Relaxed crystal structures

K2AgAs (Cmcm), relaxed in HSE06:
{"group": "Cmcm", "cell": {"a": 10.068, "b": 7.921, "c": 6.12}, "sites": [["K", "8g", 0.1713, 0.3575, 0.25], ["Ag", "4a", 0, 0, 0], ["As", "4c", 0, 0.7431, 0.25]]}
